Relaxed crystal structures

Zr3Pt2N2 (R-3m), relaxed in r2SCAN:
{"group": "R-3m", "cell": {"a": 3.198, "c": 34.977}, "sites": [["Zr", "3a", 0, 0, 0], ["Zr", "6c", 0, 0, 0.4101], ["N", "6c", 0, 0, 0.296], ["Pt", "6c", 0, 0, 0.1981]]}

Zr3Ge2N2 (R-3m), relaxed in r2SCAN:
{"group": "R-3m", "cell": {"a": 3.209, "c": 35.661}, "sites": [["Zr", "3a", 0, 0, 0], ["Zr", "6c", 0, 0, 0.4081], ["N", "6c", 0, 0, 0.2967], ["Ge", "6c", 0, 0, 0.1371]]}

Zr9Pd8N6 (R32), relaxed in r2SCAN:
{"group": "R32", "cell": {"a": 5.597, "c": 36.927}, "sites": [["Zr", "9d", 0.3324, 0, 0], ["Zr", "6c", 0, 0, 0.0729], ["Zr", "6c", 0, 0, 0.4048], ["Zr", "6c", 0, 0, 0.7387], ["N", "18f", 0.669, 0.0008, 0.0378], ["Pd", "18f", 0.4977, -0.0028, 0.1317], ["Pd", "6c", 0, 0, 0.1404]]}

Pd8Zr12N9 (R-3), relaxed in r2SCAN:
{"group": "R-3", "cell": {"a": 5.617, "c": 44.578}, "sites": [["N", "3a", 0, 0, 0], ["N", "6c", 0, 0, 0.3333], ["Zr", "18f", 0.6663, 0, 0.0306], ["N", "18f", 0.3333, 0.0008, 0.0588], ["Zr", "6c", 0, 0, 0.0884], ["Zr", "6c", 0, 0, 0.4213], ["Zr", "6c", 0, 0, 0.7549], ["Pd", "18f", 0.4976, -0.0028, 0.1382], ["Pd", "6c", 0, 0, 0.1444]]}

Pd8Zr27N24 (R32), relaxed in r2SCAN:
{"group": "R32", "cell": {"a": 5.585, "c": 85.198}, "sites": [["Zr", "9d", 0.3333, 0, 0], ["N", "18f", 0.6666, 0, 0.0166], ["Zr", "6c", 0, 0, 0.0317], ["Zr", "6c", 0, 0, 0.365], ["Zr", "6c", 0, 0, 0.6984], ["N", "18f", 0.3332, 0.0001, 0.0465], ["Zr", "18f", 0.6664, 0, 0.0631], ["N", "18f", 0.3336, 0, 0.0797], ["Zr", "6c", 0, 0, 0.095], ["Zr", "6c", 0, 0, 0.4286], ["Zr", "6c", 0, 0, 0.7618], ["N", "18f", 0.666, 0, 0.11], ["Zr", "18f", 0.328, 0.001, 0.1258], ["Pd", "6c", 0, 0, 0.1519], ["Pd", "18f", 0.5171, 0.0015, 0.1529]]}

Pd8Zr27N24 (R32), relaxed in r2SCAN:
{"group": "R32", "cell": {"a": 5.586, "c": 85.166}, "sites": [["Zr", "9d", 0.6667, 0, 0], ["N", "6c", 0, 0, 0.0166], ["N", "6c", 0, 0, 0.35], ["N", "6c", 0, 0, 0.6833], ["Zr", "18f", 0.3334, 0, 0.0317], ["N", "18f", 0.6667, 0, 0.0466], ["Zr", "6c", 0, 0, 0.0631], ["Zr", "6c", 0, 0, 0.3964], ["Zr", "6c", 0, 0, 0.7298], ["N", "18f", 0.6671, 0, 0.0797], ["Zr", "18f", 0.3339, -0.0002, 0.0951], ["N", "6c", 0, 0, 0.1097], ["N", "6c", 0, 0, 0.4436], ["N", "6c", 0, 0, 0.7769], ["Zr", "18f", 0.672, 0.0003, 0.1258], ["Pd", "6c", 0, 0, 0.1518], ["Pd", "18f", 0.4837, 0.0016, 0.1529]]}

Pd8Zr33N30 (R32), relaxed in r2SCAN:
{"group": "R32", "cell": {"a": 5.589, "c": 101.125}, "sites": [["Zr", "3a", 0, 0, 0], ["Zr", "6c", 0, 0, 0.3333], ["N", "18f", 0.3333, -0.0001, 0.0138], ["Zr", "18f", 0.6666, -0.0003, 0.0265], ["N", "6c", 0, 0, 0.0399], ["N", "6c", 0, 0, 0.3732], ["N", "6c", 0, 0, 0.7065], ["Zr", "18f", 0.3332, -0.0003, 0.0533], ["N", "18f", 0.6667, 0.0001, 0.0656], ["Zr", "6c", 0, 0, 0.0794], ["Zr", "6c", 0, 0, 0.4128], ["Zr", "6c", 0, 0, 0.7461], ["N", "18f", 0.6671, 0, 0.0934], ["Zr", "18f", 0.334, -0.0002, 0.1065], ["N", "6c", 0, 0, 0.1187], ["N", "6c", 0, 0, 0.4526], ["N", "6c", 0, 0, 0.7859], ["Zr", "18f", 0.6721, 0.0003, 0.1323], ["Pd", "6c", 0, 0, 0.1542], ["Pd", "18f", 0.4838, 0.0016, 0.1551]]}

Pd8Zr33N30 (P-1), relaxed in r2SCAN:
{"group": "P-1", "cell": {"a": 5.587, "b": 5.586, "c": 33.788, "alpha": 86.85, "beta": 91.59, "gamma": 120.02}, "sites": [["Zr", "1a", 0, 0, 0], ["Zr", "2i", 0.3333, 0.6667, 0], ["N", "2i", 0.6667, 0.9875, 0.0377], ["N", "2i", 0.0001, 0.6542, 0.0377], ["N", "2i", 0.3334, 0.3209, 0.0377], ["Zr", "2i", 0.3335, 0.9735, 0.0797], ["Zr", "2i", 0.0001, 0.3068, 0.0797], ["Zr", "2i", 0.6668, 0.6402, 0.0797], ["N", "2i", 0.6669, 0.9597, 0.1218], ["N", "2i", 0.0002, 0.6264, 0.1218], ["N", "2i", 0.3335, 0.293, 0.1218], ["Zr", "2i", 0.0003, 0.947, 0.16], ["Zr", "2i", 0.3336, 0.6137, 0.1599], ["Zr", "2i", 0.667, 0.2804, 0.16], ["N", "2i", 0.3337, 0.9346, 0.1973], ["N", "2i", 0.0005, 0.268, 0.1973], ["N", "2i", 0.6669, 0.6012, 0.1973], ["Zr", "2i", 0.6671, 0.9208, 0.2392], ["Zr", "2i", 0.0004, 0.5875, 0.2391], ["Zr", "2i", 0.3337, 0.2541, 0.2391], ["N", "2i", 0.3342, 0.9068, 0.2809], ["N", "2i", 0, 0.2398, 0.2809], ["N", "2i", 0.6671, 0.574, 0.2809], ["Zr", "2i", 0.001, 0.8937, 0.32], ["Zr", "2i", 0.3333, 0.5601, 0.32], ["Zr", "2i", 0.6674, 0.2278, 0.32], ["N", "2i", 0.6672, 0.8818, 0.3567], ["N", "2i", 0.0008, 0.548, 0.3582], ["N", "2i", 0.3341, 0.2147, 0.3582], ["Zr", "2i", 0.339, 0.8685, 0.3974], ["Zr", "2i", 0.6672, 0.5395, 0.3974], ["Zr", "2i", 0.9961, 0.1968, 0.3973], ["Pd", "2i", 0.6677, 0.8463, 0.4627], ["Pd", "2i", 0.1419, 0.8481, 0.4655], ["Pd", "2i", 0.6659, 0.3176, 0.4654], ["Pd", "2i", 0.1958, 0.3719, 0.4655]]}

Pt8Zr33N30 (P-1), relaxed in r2SCAN:
{"group": "P-1", "cell": {"a": 5.583, "b": 5.583, "c": 33.948, "alpha": 86.86, "beta": 91.6, "gamma": 119.99}, "sites": [["Zr", "1a", 0, 0, 0], ["Zr", "2i", 0.3333, 0.6667, 0], ["N", "2i", 0.6668, 0.9875, 0.0375], ["N", "2i", 0.0001, 0.6542, 0.0376], ["N", "2i", 0.3335, 0.3208, 0.0375], ["Zr", "2i", 0.3336, 0.9736, 0.0794], ["Zr", "2i", 0.0003, 0.3069, 0.0794], ["Zr", "2i", 0.667, 0.6403, 0.0794], ["N", "2i", 0.6672, 0.9598, 0.1212], ["N", "2i", 0.0005, 0.6265, 0.1212], ["N", "2i", 0.3339, 0.2931, 0.1212], ["Zr", "2i", 0.0007, 0.9471, 0.1592], ["Zr", "2i", 0.334, 0.6139, 0.1592], ["Zr", "2i", 0.6674, 0.2806, 0.1592], ["N", "2i", 0.3342, 0.9349, 0.1964], ["N", "2i", 0.0011, 0.2682, 0.1964], ["N", "2i", 0.6675, 0.6014, 0.1964], ["Zr", "2i", 0.6678, 0.9211, 0.2381], ["Zr", "2i", 0.0012, 0.5878, 0.2381], ["Zr", "2i", 0.3345, 0.2545, 0.2381], ["N", "2i", 0.3353, 0.9073, 0.2797], ["N", "2i", 0.0007, 0.24, 0.2797], ["N", "2i", 0.668, 0.5746, 0.2797], ["Zr", "2i", 0.0019, 0.8943, 0.3186], ["Zr", "2i", 0.3343, 0.5606, 0.3185], ["Zr", "2i", 0.6683, 0.2282, 0.3185], ["N", "2i", 0.6683, 0.8823, 0.3549], ["N", "2i", 0.0016, 0.5482, 0.3569], ["N", "2i", 0.335, 0.215, 0.357], ["Zr", "2i", 0.3416, 0.869, 0.3955], ["Zr", "2i", 0.6684, 0.5418, 0.3956], ["Zr", "2i", 0.9955, 0.1958, 0.3956], ["Pt", "2i", 0.6669, 0.8465, 0.461], ["Pt", "2i", 0.1413, 0.8464, 0.4639], ["Pt", "2i", 0.6641, 0.3185, 0.464], ["Pt", "2i", 0.1927, 0.3704, 0.464]]}

Pd8Zr33N30 (I4/mmm), relaxed in r2SCAN:
{"group": "I4/mmm", "cell": {"a": 3.252, "c": 171.755}, "sites": [["Zr", "2a", 0, 0, 0], ["Pd", "4e", 0, 0, 0.4913], ["Pd", "4e", 0, 0, 0.0184], ["Zr", "4e", 0, 0, 0.4728], ["Pd", "4e", 0, 0, 0.0355], ["Pd", "4e", 0, 0, 0.4553], ["Zr", "4e", 0, 0, 0.0556], ["N", "4e", 0, 0, 0.4426], ["N", "4e", 0, 0, 0.0694], ["Zr", "4e", 0, 0, 0.4301], ["Zr", "4e", 0, 0, 0.0833], ["N", "4e", 0, 0, 0.4168], ["N", "4e", 0, 0, 0.0967], ["Zr", "4e", 0, 0, 0.4035], ["Zr", "4e", 0, 0, 0.11], ["N", "4e", 0, 0, 0.3902], ["N", "4e", 0, 0, 0.1233], ["Zr", "4e", 0, 0, 0.3768], ["Zr", "4e", 0, 0, 0.1366], ["N", "4e", 0, 0, 0.3634], ["N", "4e", 0, 0, 0.1499], ["Zr", "4e", 0, 0, 0.35], ["Zr", "4e", 0, 0, 0.1633], ["N", "4e", 0, 0, 0.3367], ["N", "4e", 0, 0, 0.1766], ["Zr", "4e", 0, 0, 0.3234], ["Zr", "4e", 0, 0, 0.19], ["N", "4e", 0, 0, 0.31], ["N", "4e", 0, 0, 0.2033], ["Zr", "4e", 0, 0, 0.2967], ["Zr", "4e", 0, 0, 0.2166], ["N", "4e", 0, 0, 0.2833], ["N", "4e", 0, 0, 0.23], ["Zr", "4e", 0, 0, 0.27], ["Zr", "4e", 0, 0, 0.2433], ["N", "4e", 0, 0, 0.2567]]}
